Relaxed structures from a DFT study of Ta at the Σ9 (114)[1-10] symmetric tilt grain boundary in bcc Mo

They can include metastable forms and reference structures, such as a clean host or a free molecule. Learned potentials proposed many of the starting structures, and made any amorphous part.

A periodic cell (Mo143Ta), relaxed in r2SCAN with the first 20 atoms held:
144
Lattice="8.9117 0 0 0 9.4523 0 0 0 27.2938" pbc="T T T"
Mo 1.114 3.699 0.082
Mo 5.57 3.699 0.082
Mo 3.342 8.425 0.082
Mo 7.798 8.425 0.082
Mo 1.114 1.07 0.304
Mo 5.57 1.07 0.304
Mo 3.342 5.796 0.304
Mo 7.798 5.796 0.304
Mo 3.342 3.192 1.466
Mo 7.798 3.192 1.466
Mo 1.114 7.918 1.466
Mo 5.57 7.918 1.466
Mo 3.342 0.528 25.355
Mo 7.798 0.528 25.355
Mo 1.114 5.255 25.355
Mo 5.57 5.255 25.355
Mo 3.342 3.078 26.033
Mo 7.798 3.078 26.033
Mo 1.114 7.804 26.033
Mo 5.57 7.804 26.033
Mo 3.343 0.626 2.087
Mo 7.798 0.627 2.087
Mo 1.115 5.352 2.089
Mo 5.571 5.353 2.089
Mo 1.116 2.664 2.859
Mo 5.571 2.664 2.86
Mo 3.344 7.39 2.86
Mo 7.8 7.39 2.86
Mo 1.116 0.065 3.555
Mo 5.572 0.065 3.555
Mo 3.344 4.79 3.555
Mo 7.799 4.79 3.555
Mo 3.343 2.135 4.348
Mo 7.799 2.135 4.348
Mo 1.115 6.859 4.347
Mo 5.571 6.86 4.349
Mo 1.116 4.26 5.05
Mo 5.572 4.259 5.05
Mo 3.344 8.985 5.047
Mo 7.8 8.985 5.047
Mo 1.116 1.631 5.808
Mo 5.571 1.63 5.81
Mo 3.345 6.356 5.812
Mo 7.799 6.356 5.812
Mo 3.344 3.741 6.524
Mo 7.799 3.74 6.524
Mo 1.116 8.466 6.524
Mo 5.572 8.467 6.524
Mo 3.343 1.098 7.315
Mo 7.799 1.098 7.315
Mo 1.115 5.818 7.316
Mo 5.571 5.821 7.319
Mo 1.115 3.21 8.026
Mo 5.571 3.211 8.028
Mo 3.344 7.936 8.022
Mo 7.798 7.936 8.022
Mo 1.115 0.589 8.762
Mo 5.57 0.587 8.775
Mo 3.341 5.312 8.779
Mo 7.8 5.311 8.78
Mo 3.34 2.71 9.492
Mo 7.803 2.71 9.492
Mo 1.115 7.432 9.491
Mo 5.571 7.43 9.494
Mo 3.351 0.048 10.269
Mo 7.792 0.048 10.269
Mo 1.115 4.776 10.29
Mo 5.571 4.772 10.285
Mo 1.116 2.171 10.998
Mo 5.572 2.172 10.999
Mo 3.348 6.894 10.998
Mo 7.796 6.895 10.998
Mo 1.116 8.902 11.636
Mo 3.345 4.202 11.707
Mo 7.798 4.202 11.707
Mo 5.572 8.923 11.697
Mo 3.366 1.642 12.367
Mo 7.779 1.641 12.367
Mo 1.117 6.378 12.382
Mo 5.573 6.377 12.381
Ta 1.116 0.974 13.725
Mo 5.572 1.015 13.727
Mo 3.352 5.757 13.726
Mo 7.794 5.756 13.726
Mo 5.568 3.65 13.936
Mo 1.114 3.691 13.99
Mo 3.349 8.378 13.978
Mo 7.788 8.378 13.978
Mo 3.36 1.534 15.126
Mo 7.779 1.534 15.126
Mo 1.114 6.249 15.114
Mo 5.57 6.264 15.118
Mo 3.345 4.1 15.739
Mo 7.794 4.1 15.739
Mo 5.569 8.819 15.749
Mo 1.113 8.808 15.802
Mo 1.113 2.057 16.513
Mo 5.569 2.059 16.511
Mo 3.346 6.777 16.518
Mo 7.793 6.777 16.518
Mo 1.113 4.661 17.212
Mo 5.569 4.657 17.212
Mo 3.348 9.386 17.221
Mo 7.791 9.386 17.221
Mo 3.339 2.593 18.011
Mo 7.801 2.593 18.011
Mo 1.114 7.315 18.005
Mo 5.57 7.314 18.008
Mo 1.114 0.469 18.719
Mo 5.57 0.467 18.706
Mo 3.34 5.192 18.704
Mo 7.799 5.192 18.704
Mo 1.114 3.092 19.469
Mo 5.57 3.093 19.466
Mo 3.342 7.819 19.472
Mo 7.798 7.819 19.471
Mo 3.342 0.983 20.185
Mo 7.798 0.983 20.185
Mo 1.114 5.707 20.186
Mo 5.57 5.708 20.184
Mo 3.343 3.628 20.979
Mo 7.798 3.628 20.979
Mo 1.115 8.353 20.976
Mo 5.571 8.354 20.977
Mo 1.114 1.516 21.686
Mo 5.57 1.515 21.684
Mo 3.343 6.241 21.682
Mo 7.797 6.241 21.682
Mo 1.115 4.14 22.433
Mo 5.571 4.139 22.434
Mo 3.342 8.865 22.435
Mo 7.799 8.866 22.435
Mo 3.342 2.02 23.152
Mo 7.798 2.02 23.152
Mo 1.114 6.745 23.154
Mo 5.57 6.745 23.152
Mo 3.343 4.679 23.941
Mo 7.798 4.68 23.941
Mo 1.115 9.406 23.939
Mo 5.571 9.406 23.94
Mo 1.115 2.556 24.652
Mo 5.571 2.556 24.651
Mo 3.343 7.282 24.65
Mo 7.799 7.282 24.65

A slab (Mo143Ta), relaxed in r2SCAN with the first 20 atoms held:
144
Lattice="8.9117 0 0 0 9.4523 0 0 0 38.85" pbc="T T F"
Mo 3.34 0.533 18.124
Mo 7.796 0.533 18.124
Mo 1.112 5.259 18.124
Mo 5.568 5.259 18.124
Mo 3.34 3.082 18.81
Mo 7.796 3.082 18.81
Mo 1.112 7.808 18.81
Mo 5.568 7.808 18.81
Mo 1.112 3.729 20.151
Mo 5.568 3.729 20.151
Mo 3.34 8.455 20.151
Mo 7.796 8.455 20.151
Mo 1.112 1.107 20.379
Mo 5.568 1.107 20.379
Mo 3.34 5.833 20.379
Mo 7.796 5.833 20.379
Mo 3.34 3.213 21.536
Mo 7.796 3.213 21.536
Mo 1.112 7.939 21.536
Mo 5.568 7.939 21.536
Mo 1.112 1.053 6.496
Mo 5.568 1.053 6.496
Mo 3.338 5.779 6.496
Mo 7.794 5.779 6.496
Mo 1.109 3.511 7.136
Mo 5.565 3.511 7.136
Mo 3.338 8.237 7.135
Mo 7.794 8.237 7.136
Mo 3.338 1.498 7.758
Mo 7.793 1.498 7.758
Mo 1.11 6.224 7.758
Mo 5.565 6.224 7.758
Mo 3.339 4.139 8.453
Mo 7.795 4.139 8.453
Mo 1.111 8.865 8.453
Mo 5.567 8.865 8.453
Mo 1.111 2.077 9.286
Mo 5.567 2.077 9.286
Mo 3.338 6.804 9.286
Mo 7.794 6.804 9.286
Mo 1.11 4.685 10.005
Mo 5.565 4.685 10.005
Mo 3.338 9.411 10.005
Mo 7.794 9.411 10.005
Mo 3.339 2.572 10.749
Mo 7.794 2.572 10.749
Mo 1.111 7.298 10.749
Mo 5.567 7.298 10.749
Mo 1.111 0.457 11.473
Mo 5.567 0.457 11.473
Mo 3.339 5.183 11.473
Mo 7.795 5.183 11.473
Mo 1.111 3.091 12.247
Mo 5.567 3.091 12.247
Mo 3.339 7.817 12.247
Mo 7.795 7.817 12.247
Mo 3.339 0.992 12.961
Mo 7.794 0.992 12.961
Mo 1.111 5.718 12.961
Mo 5.567 5.718 12.961
Mo 3.339 3.629 13.723
Mo 7.795 3.629 13.723
Mo 1.111 8.356 13.723
Mo 5.567 8.356 13.723
Mo 1.111 1.518 14.447
Mo 5.567 1.518 14.447
Mo 3.339 6.244 14.447
Mo 7.795 6.244 14.447
Mo 1.112 4.142 15.204
Mo 5.568 4.142 15.204
Mo 3.34 8.868 15.204
Mo 7.796 8.868 15.204
Mo 3.34 2.02 15.926
Mo 7.796 2.02 15.926
Mo 1.113 6.746 15.926
Mo 5.568 6.746 15.926
Mo 3.341 4.677 16.703
Mo 7.797 4.676 16.703
Mo 1.113 9.403 16.703
Mo 5.569 9.403 16.703
Mo 1.113 2.557 17.424
Mo 5.569 2.557 17.424
Mo 3.341 7.283 17.424
Mo 7.797 7.283 17.424
Mo 3.34 0.647 22.167
Mo 7.795 0.646 22.168
Mo 1.112 5.375 22.163
Mo 5.568 5.375 22.162
Mo 1.112 2.684 22.932
Mo 5.569 2.684 22.932
Mo 3.341 7.41 22.931
Mo 7.797 7.41 22.93
Mo 1.111 0.084 23.631
Mo 5.569 0.084 23.631
Mo 3.34 4.808 23.634
Mo 7.796 4.809 23.63
Mo 3.339 2.155 24.425
Mo 7.795 2.157 24.423
Mo 1.11 6.881 24.424
Mo 5.567 6.881 24.424
Mo 1.109 4.28 25.129
Mo 5.568 4.28 25.129
Mo 3.339 9.003 25.136
Mo 7.794 9.003 25.138
Mo 1.114 1.645 25.884
Mo 5.562 1.645 25.884
Mo 3.338 6.371 25.887
Mo 7.794 6.375 25.883
Mo 3.338 3.754 26.604
Mo 7.794 3.757 26.598
Mo 1.111 8.48 26.598
Mo 5.565 8.48 26.598
Mo 3.338 1.108 27.388
Mo 7.793 1.107 27.377
Mo 1.114 5.842 27.39
Mo 5.561 5.842 27.39
Mo 1.132 3.238 28.09
Mo 5.542 3.238 28.091
Mo 7.793 7.949 28.11
Mo 3.337 7.955 28.106
Mo 1.112 0.614 28.852
Mo 5.56 0.614 28.852
Mo 3.336 5.348 28.855
Mo 7.792 5.365 28.851
Mo 3.337 2.734 29.572
Ta 7.793 2.726 29.572
Mo 1.112 7.464 29.568
Mo 5.562 7.464 29.568
Mo 7.793 0.048 30.415
Mo 3.337 0.067 30.403
Mo 1.106 4.8 30.411
Mo 5.568 4.8 30.412
Mo 1.12 2.15 31.107
Mo 5.553 2.15 31.107
Mo 3.337 6.882 31.096
Mo 7.792 6.883 31.105
Mo 3.336 4.172 31.723
Mo 1.116 8.903 31.728
Mo 5.556 8.904 31.729
Mo 7.792 4.206 31.76
Mo 3.337 1.716 32.373
Mo 7.792 1.704 32.367
Mo 1.121 6.444 32.363
Mo 5.553 6.445 32.363

A slab (Mo143Ta), relaxed in r2SCAN with the first 20 atoms held:
144
Lattice="8.9117 0 0 0 9.4523 0 0 0 38.85" pbc="T T F"
Mo 3.34 0.533 18.124
Mo 7.796 0.533 18.124
Mo 1.112 5.259 18.124
Mo 5.568 5.259 18.124
Mo 3.34 3.082 18.81
Mo 7.796 3.082 18.81
Mo 1.112 7.808 18.81
Mo 5.568 7.808 18.81
Mo 1.112 3.729 20.151
Mo 5.568 3.729 20.151
Mo 3.34 8.455 20.151
Mo 7.796 8.455 20.151
Mo 1.112 1.107 20.379
Mo 5.568 1.107 20.379
Mo 3.34 5.833 20.379
Mo 7.796 5.833 20.379
Mo 3.34 3.213 21.536
Mo 7.796 3.213 21.536
Mo 1.112 7.939 21.536
Mo 5.568 7.939 21.536
Mo 1.111 1.053 6.496
Mo 5.567 1.053 6.496
Mo 3.339 5.78 6.496
Mo 7.795 5.78 6.496
Mo 1.109 3.512 7.136
Mo 5.565 3.512 7.136
Mo 3.337 8.238 7.136
Mo 7.793 8.238 7.136
Mo 3.337 1.499 7.758
Mo 7.793 1.499 7.758
Mo 1.109 6.225 7.758
Mo 5.565 6.225 7.758
Mo 3.339 4.14 8.453
Mo 7.795 4.14 8.453
Mo 1.111 8.866 8.453
Mo 5.567 8.866 8.453
Mo 1.11 2.078 9.286
Mo 5.566 2.078 9.286
Mo 3.338 6.805 9.286
Mo 7.794 6.805 9.286
Mo 1.11 4.686 10.005
Mo 5.565 4.686 10.005
Mo 3.337 9.412 10.005
Mo 7.793 9.412 10.005
Mo 3.338 2.573 10.749
Mo 7.794 2.573 10.749
Mo 1.111 7.299 10.749
Mo 5.566 7.299 10.749
Mo 1.111 0.458 11.473
Mo 5.567 0.458 11.473
Mo 3.339 5.184 11.473
Mo 7.794 5.184 11.473
Mo 1.111 3.092 12.247
Mo 5.567 3.092 12.247
Mo 3.339 7.818 12.247
Mo 7.795 7.818 12.247
Mo 3.339 0.993 12.961
Mo 7.794 0.993 12.961
Mo 1.111 5.719 12.961
Mo 5.566 5.719 12.961
Mo 3.339 3.63 13.723
Mo 7.795 3.63 13.723
Mo 1.111 8.356 13.723
Mo 5.567 8.356 13.723
Mo 1.111 1.518 14.447
Mo 5.567 1.518 14.447
Mo 3.339 6.244 14.447
Mo 7.795 6.244 14.447
Mo 1.112 4.142 15.204
Mo 5.568 4.142 15.204
Mo 3.34 8.868 15.204
Mo 7.796 8.868 15.204
Mo 3.34 2.021 15.926
Mo 7.796 2.021 15.926
Mo 1.112 6.747 15.926
Mo 5.568 6.747 15.926
Mo 3.341 4.677 16.703
Mo 7.797 4.677 16.703
Mo 1.113 9.403 16.703
Mo 5.569 9.403 16.703
Mo 1.113 2.557 17.424
Mo 5.569 2.557 17.424
Mo 3.341 7.283 17.424
Mo 7.797 7.283 17.424
Mo 3.339 0.647 22.167
Mo 7.795 0.647 22.167
Mo 1.111 5.374 22.169
Mo 5.567 5.373 22.168
Mo 1.112 2.684 22.93
Mo 5.568 2.684 22.931
Mo 3.34 7.41 22.933
Mo 7.795 7.41 22.933
Mo 1.111 0.084 23.633
Mo 5.567 0.084 23.631
Mo 3.339 4.809 23.629
Mo 7.795 4.809 23.629
Mo 3.337 2.155 24.424
Mo 7.794 2.155 24.424
Mo 1.11 6.881 24.422
Mo 5.565 6.881 24.422
Mo 1.109 4.279 25.136
Mo 5.565 4.278 25.137
Mo 3.337 9.005 25.137
Mo 7.794 9.005 25.137
Mo 5.564 1.648 25.885
Mo 1.109 1.65 25.883
Mo 3.335 6.375 25.887
Mo 7.793 6.375 25.888
Mo 3.335 3.757 26.597
Mo 7.794 3.757 26.597
Mo 1.108 8.487 26.603
Mo 5.564 8.482 26.596
Mo 3.338 1.114 27.387
Mo 7.789 1.114 27.387
Mo 1.108 5.842 27.385
Mo 5.564 5.838 27.388
Mo 1.107 3.227 28.109
Mo 5.563 3.23 28.108
Mo 3.337 7.954 28.106
Mo 7.789 7.954 28.105
Mo 1.106 0.605 28.838
Mo 5.562 0.613 28.842
Mo 3.332 5.347 28.848
Mo 7.792 5.347 28.848
Mo 3.331 2.733 29.564
Mo 7.795 2.733 29.563
Mo 1.107 7.461 29.567
Mo 5.563 7.463 29.561
Mo 3.334 0.074 30.411
Mo 7.792 0.074 30.411
Mo 1.107 4.833 30.393
Mo 5.563 4.807 30.398
Ta 1.107 2.166 31.143
Mo 5.562 2.165 31.084
Mo 3.337 6.887 31.099
Mo 7.788 6.887 31.098
Mo 3.352 4.163 31.715
Mo 7.772 4.162 31.716
Mo 1.106 8.908 31.73
Mo 5.562 8.872 31.721
Mo 3.455 1.7 32.396
Mo 7.67 1.699 32.396
Mo 1.107 6.444 32.356
Mo 5.563 6.447 32.364

A slab (Mo143Ta), relaxed in r2SCAN with the first 20 atoms held:
144
Lattice="8.9117 0 0 0 9.4523 0 0 0 38.85" pbc="T T F"
Mo 3.34 0.533 18.124
Mo 7.796 0.533 18.124
Mo 1.112 5.259 18.124
Mo 5.568 5.259 18.124
Mo 3.34 3.082 18.81
Mo 7.796 3.082 18.81
Mo 1.112 7.808 18.81
Mo 5.568 7.808 18.81
Mo 1.112 3.729 20.151
Mo 5.568 3.729 20.151
Mo 3.34 8.455 20.151
Mo 7.796 8.455 20.151
Mo 1.112 1.107 20.379
Mo 5.568 1.107 20.379
Mo 3.34 5.833 20.379
Mo 7.796 5.833 20.379
Mo 3.34 3.213 21.536
Mo 7.796 3.213 21.536
Mo 1.112 7.939 21.536
Mo 5.568 7.939 21.536
Mo 1.112 1.047 6.496
Mo 5.568 1.047 6.496
Mo 3.34 5.773 6.496
Mo 7.796 5.773 6.496
Mo 1.11 3.506 7.136
Mo 5.566 3.506 7.136
Mo 3.338 8.232 7.136
Mo 7.794 8.232 7.136
Mo 3.338 1.493 7.759
Mo 7.794 1.493 7.759
Mo 1.11 6.219 7.759
Mo 5.566 6.219 7.759
Mo 3.34 4.134 8.454
Mo 7.795 4.134 8.454
Mo 1.112 8.86 8.454
Mo 5.567 8.86 8.454
Mo 1.111 2.073 9.287
Mo 5.567 2.073 9.287
Mo 3.339 6.799 9.287
Mo 7.795 6.799 9.287
Mo 1.11 4.681 10.005
Mo 5.566 4.681 10.005
Mo 3.338 9.407 10.005
Mo 7.794 9.407 10.005
Mo 3.339 2.568 10.749
Mo 7.795 2.568 10.749
Mo 1.111 7.294 10.749
Mo 5.567 7.294 10.749
Mo 1.111 0.453 11.473
Mo 5.567 0.453 11.473
Mo 3.339 5.179 11.473
Mo 7.795 5.179 11.473
Mo 1.112 3.087 12.247
Mo 5.567 3.087 12.248
Mo 3.34 7.813 12.248
Mo 7.795 7.813 12.248
Mo 3.339 0.989 12.961
Mo 7.795 0.989 12.961
Mo 1.111 5.715 12.961
Mo 5.567 5.715 12.961
Mo 3.34 3.627 13.724
Mo 7.795 3.627 13.724
Mo 1.112 8.353 13.724
Mo 5.567 8.353 13.724
Mo 1.112 1.515 14.447
Mo 5.568 1.515 14.447
Mo 3.34 6.242 14.447
Mo 7.796 6.242 14.447
Mo 1.113 4.14 15.204
Mo 5.568 4.14 15.204
Mo 3.34 8.866 15.204
Mo 7.796 8.866 15.204
Mo 3.341 2.018 15.926
Mo 7.796 2.018 15.926
Mo 1.113 6.745 15.926
Mo 5.569 6.745 15.926
Mo 3.341 4.676 16.703
Mo 7.797 4.676 16.703
Mo 1.113 9.402 16.703
Mo 5.569 9.402 16.703
Mo 1.113 2.556 17.424
Mo 5.569 2.556 17.424
Mo 3.341 7.282 17.424
Mo 7.797 7.282 17.424
Mo 3.34 0.647 22.165
Mo 7.796 0.647 22.166
Mo 1.112 5.373 22.168
Mo 5.568 5.373 22.168
Mo 1.113 2.684 22.931
Mo 5.569 2.684 22.931
Mo 3.341 7.41 22.933
Mo 7.797 7.41 22.932
Mo 1.113 0.083 23.631
Mo 5.569 0.083 23.631
Mo 3.341 4.811 23.629
Mo 7.797 4.81 23.63
Mo 3.34 2.155 24.422
Mo 7.795 2.154 24.424
Mo 1.112 6.882 24.424
Mo 5.567 6.882 24.423
Mo 1.113 4.278 25.136
Mo 5.567 4.278 25.136
Mo 3.34 9.007 25.133
Mo 7.796 9.004 25.138
Mo 1.112 1.647 25.884
Mo 5.567 1.647 25.884
Mo 3.34 6.373 25.888
Mo 7.795 6.371 25.886
Mo 3.34 3.758 26.593
Mo 7.796 3.754 26.596
Mo 1.11 8.482 26.598
Mo 5.57 8.482 26.598
Mo 3.34 1.114 27.387
Mo 7.795 1.113 27.391
Mo 1.11 5.838 27.387
Mo 5.569 5.839 27.387
Mo 1.109 3.23 28.105
Mo 5.569 3.23 28.105
Mo 3.339 7.949 28.093
Mo 7.795 7.952 28.105
Mo 1.099 0.618 28.846
Mo 5.579 0.618 28.845
Mo 3.338 5.342 28.85
Mo 7.794 5.343 28.85
Mo 3.34 2.749 29.561
Mo 7.796 2.737 29.562
Mo 1.109 7.461 29.571
Mo 5.571 7.461 29.571
Ta 3.339 0.075 30.409
Mo 7.795 0.074 30.404
Mo 1.107 4.796 30.399
Mo 5.572 4.796 30.399
Mo 1.121 2.165 31.107
Mo 5.558 2.166 31.106
Mo 3.339 6.858 31.107
Mo 7.795 6.868 31.096
Mo 3.339 4.181 31.725
Mo 7.794 4.163 31.722
Mo 1.068 8.875 31.737
Mo 5.61 8.874 31.737
Mo 7.796 1.741 32.368
Mo 3.341 1.804 32.408
Mo 1.101 6.428 32.363
Mo 5.58 6.428 32.364

A slab (Mo143Ta), relaxed in r2SCAN with the first 20 atoms held:
144
Lattice="8.9117 0 0 0 9.4523 0 0 0 38.85" pbc="T T F"
Mo 3.34 0.533 18.124
Mo 7.796 0.533 18.124
Mo 1.112 5.259 18.124
Mo 5.568 5.259 18.124
Mo 3.34 3.082 18.81
Mo 7.796 3.082 18.81
Mo 1.112 7.808 18.81
Mo 5.568 7.808 18.81
Mo 1.112 3.729 20.151
Mo 5.568 3.729 20.151
Mo 3.34 8.455 20.151
Mo 7.796 8.455 20.151
Mo 1.112 1.107 20.379
Mo 5.568 1.107 20.379
Mo 3.34 5.833 20.379
Mo 7.796 5.833 20.379
Mo 3.34 3.213 21.536
Mo 7.796 3.213 21.536
Mo 1.112 7.939 21.536
Mo 5.568 7.939 21.536
Mo 1.112 0.927 6.494
Mo 5.568 1.046 6.494
Mo 3.354 5.783 6.496
Mo 7.783 5.784 6.496
Ta 1.11 3.552 7.031
Mo 5.566 3.484 7.126
Mo 3.352 8.237 7.134
Mo 7.781 8.238 7.134
Mo 3.316 1.493 7.753
Mo 7.815 1.493 7.754
Mo 1.11 6.225 7.761
Mo 5.566 6.226 7.762
Mo 3.356 4.138 8.466
Mo 7.778 4.138 8.466
Mo 1.111 8.852 8.467
Mo 5.567 8.862 8.458
Mo 1.111 2.07 9.287
Mo 5.567 2.069 9.279
Mo 3.34 6.796 9.291
Mo 7.794 6.796 9.291
Mo 1.11 4.67 9.983
Mo 5.566 4.677 10.002
Mo 3.34 9.404 10.007
Mo 7.792 9.404 10.006
Mo 3.342 2.568 10.749
Mo 7.792 2.568 10.749
Mo 1.111 7.29 10.761
Mo 5.567 7.293 10.752
Mo 1.112 0.459 11.467
Mo 5.567 0.453 11.474
Mo 3.34 5.179 11.478
Mo 7.795 5.179 11.478
Mo 5.568 3.087 12.244
Mo 3.338 7.815 12.247
Mo 7.797 7.815 12.248
Mo 1.112 3.088 12.253
Mo 3.339 0.989 12.96
Mo 7.795 0.989 12.96
Mo 1.111 5.714 12.954
Mo 5.567 5.715 12.957
Mo 3.339 3.627 13.723
Mo 7.797 3.627 13.723
Mo 1.112 8.352 13.729
Mo 5.567 8.352 13.726
Mo 1.112 1.516 14.443
Mo 5.568 1.515 14.447
Mo 3.339 6.241 14.451
Mo 7.797 6.241 14.451
Mo 1.113 4.139 15.206
Mo 5.568 4.139 15.204
Mo 3.34 8.867 15.204
Mo 7.796 8.867 15.204
Mo 3.34 2.018 15.927
Mo 7.797 2.018 15.927
Mo 1.113 6.744 15.923
Mo 5.569 6.745 15.925
Mo 3.341 4.676 16.702
Mo 7.797 4.676 16.702
Mo 1.113 9.401 16.706
Mo 5.569 9.402 16.704
Mo 1.113 2.557 17.422
Mo 5.569 2.556 17.424
Mo 3.342 7.282 17.426
Mo 7.796 7.282 17.426
Mo 3.34 0.647 22.167
Mo 7.796 0.647 22.167
Mo 1.112 5.373 22.167
Mo 5.568 5.373 22.167
Mo 1.113 2.684 22.931
Mo 5.569 2.684 22.931
Mo 3.341 7.41 22.932
Mo 7.796 7.41 22.932
Mo 1.112 0.084 23.63
Mo 5.568 0.084 23.63
Mo 3.34 4.81 23.63
Mo 7.796 4.81 23.63
Mo 3.339 2.155 24.423
Mo 7.795 2.155 24.423
Mo 1.111 6.881 24.423
Mo 5.566 6.881 24.423
Mo 1.111 4.278 25.135
Mo 5.567 4.278 25.135
Mo 3.339 9.004 25.135
Mo 7.794 9.004 25.135
Mo 1.11 1.647 25.885
Mo 5.566 1.646 25.885
Mo 3.338 6.373 25.885
Mo 7.794 6.373 25.885
Mo 3.338 3.756 26.596
Mo 7.794 3.756 26.596
Mo 1.11 8.482 26.596
Mo 5.566 8.482 26.596
Mo 3.338 1.114 27.388
Mo 7.794 1.114 27.388
Mo 1.11 5.84 27.388
Mo 5.566 5.84 27.388
Mo 1.109 3.23 28.105
Mo 5.565 3.23 28.105
Mo 3.337 7.956 28.105
Mo 7.793 7.956 28.105
Mo 1.109 0.617 28.847
Mo 5.564 0.617 28.847
Mo 3.337 5.343 28.847
Mo 7.792 5.343 28.847
Mo 3.338 2.736 29.561
Mo 7.794 2.736 29.561
Mo 1.11 7.462 29.561
Mo 5.566 7.462 29.561
Mo 3.337 0.07 30.401
Mo 7.793 0.07 30.401
Mo 1.11 4.796 30.401
Mo 5.565 4.796 30.401
Mo 1.109 2.155 31.093
Mo 5.565 2.155 31.093
Mo 3.337 6.881 31.093
Mo 7.793 6.881 31.093
Mo 3.336 4.173 31.713
Mo 7.792 4.173 31.713
Mo 1.108 8.899 31.713
Mo 5.564 8.899 31.713
Mo 3.337 1.714 32.356
Mo 7.793 1.714 32.356
Mo 1.109 6.44 32.356
Mo 5.565 6.44 32.356
